Relaxed surfaces of La2Y2O (P4/mmm)

Miller indices refer to the conventional cell with roughly a = 5.3 Å, c = 4.7 Å. A slab's termination, or an adsorbate's site, needn't be the most stable one. Unless it was free, the lattice is the bulk crystal's, which may come from another functional.

A (100) slab with LaY beyond the crystal's formula (5 La, 2 O and 5 Y atoms), relaxed in r2SCAN+rVV10:
12
Lattice="4.6128 0 0 0 5.3598 0 0 0 26.3596" pbc="T T F"
Y 0 2.68 7.806
La 2.306 0 8.048
Y 0 0 10.52
O 2.306 0 10.525
La 2.306 2.68 10.493
La 2.306 0 13.18
Y 0 2.68 13.18
Y 0 0 15.839
O 2.306 0 15.835
La 2.306 2.68 15.866
La 2.306 0 18.312
Y 0 2.68 18.553

A (100) slab with LaYO beyond the crystal's formula (5 La, 3 O and 5 Y atoms), relaxed in r2SCAN+rVV10:
13
Lattice="4.6128 0 0 0 5.3598 0 0 0 26.3596" pbc="T T F"
Y 0 0 7.735
O 2.306 0 7.778
La 2.306 2.68 7.88
La 2.306 0 10.484
Y 0 2.68 10.46
Y 0 0 13.18
O 2.306 0 13.18
La 2.306 2.68 13.18
La 2.306 0 15.876
Y 0 2.68 15.9
La 2.306 2.68 18.48
Y 0 0 18.625
O 2.306 0 18.582

A (100) slab with La2Y2 beyond the crystal's formula (10 La, 4 O and 10 Y atoms), relaxed in r2SCAN+rVV10:
24
Lattice="5.3598 0 0 0 9.2255 0 0 0 26.3596" pbc="T T F"
La 2.68 2.306 7.748
Y 0 4.723 7.732
Y 0 9.116 7.732
O 0 6.919 7.767
La 2.68 6.919 7.946
Y 2.68 0.067 10.382
Y 2.68 4.546 10.382
La 0 6.919 10.492
La 0 2.306 10.568
O 0 6.919 13.132
Y 0 0 13.18
O 0 2.306 13.228
La 2.68 2.306 13.201
Y 0 4.613 13.18
La 2.68 6.919 13.159
La 0 6.919 15.792
La 0 2.306 15.867
Y 2.68 4.68 15.978
Y 2.68 9.158 15.978
La 2.68 2.306 18.414
Y 0 0.11 18.628
O 0 2.306 18.593
Y 0 4.503 18.628
La 2.68 6.919 18.612

A (100) slab with La2 beyond the crystal's formula (10 La, 4 O and 8 Y atoms), relaxed in r2SCAN+rVV10:
22
Lattice="4.6128 0 0 0 10.7196 0 0 0 26.3596" pbc="T T F"
Y 0 2.68 7.809
La 2.306 5.56 8.046
La 2.306 10.519 8.046
La 2.306 2.68 10.35
O 2.306 5.41 10.402
O 2.306 10.669 10.402
Y 0 0.075 10.59
Y 0 5.285 10.59
La 2.306 8.04 10.596
Y 0 2.68 13.114
La 2.306 0 13.18
La 2.306 5.36 13.18
Y 0 8.04 13.245
La 2.306 2.68 15.764
Y 0 5.435 15.77
Y 0 10.644 15.77
O 2.306 0.05 15.957
O 2.306 5.31 15.957
La 2.306 8.04 16.01
La 2.306 0.2 18.314
La 2.306 5.159 18.314
Y 0 8.04 18.55

A (100) slab with La6Y6 beyond the crystal's formula (10 La, 2 O and 10 Y atoms), relaxed in r2SCAN+rVV10:
22
Lattice="5.3598 0 0 0 9.2255 0 0 0 26.3596" pbc="T T F"
Y 2.68 0.022 7.703
Y 2.68 4.59 7.703
La 0 2.306 7.916
La 0 6.919 7.924
La 2.68 2.306 10.333
Y 0 4.632 10.434
O 0 6.919 10.394
La 2.68 6.919 10.392
Y 0 9.206 10.434
La 0 6.919 12.987
Y 2.68 0 13.18
Y 2.68 4.613 13.18
La 0 2.306 13.373
Y 0 0.019 15.926
Y 0 4.593 15.926
O 0 2.306 15.966
La 2.68 2.306 15.968
La 2.68 6.919 16.026
La 0 2.306 18.435
La 0 6.919 18.444
Y 2.68 4.635 18.657
Y 2.68 9.203 18.657
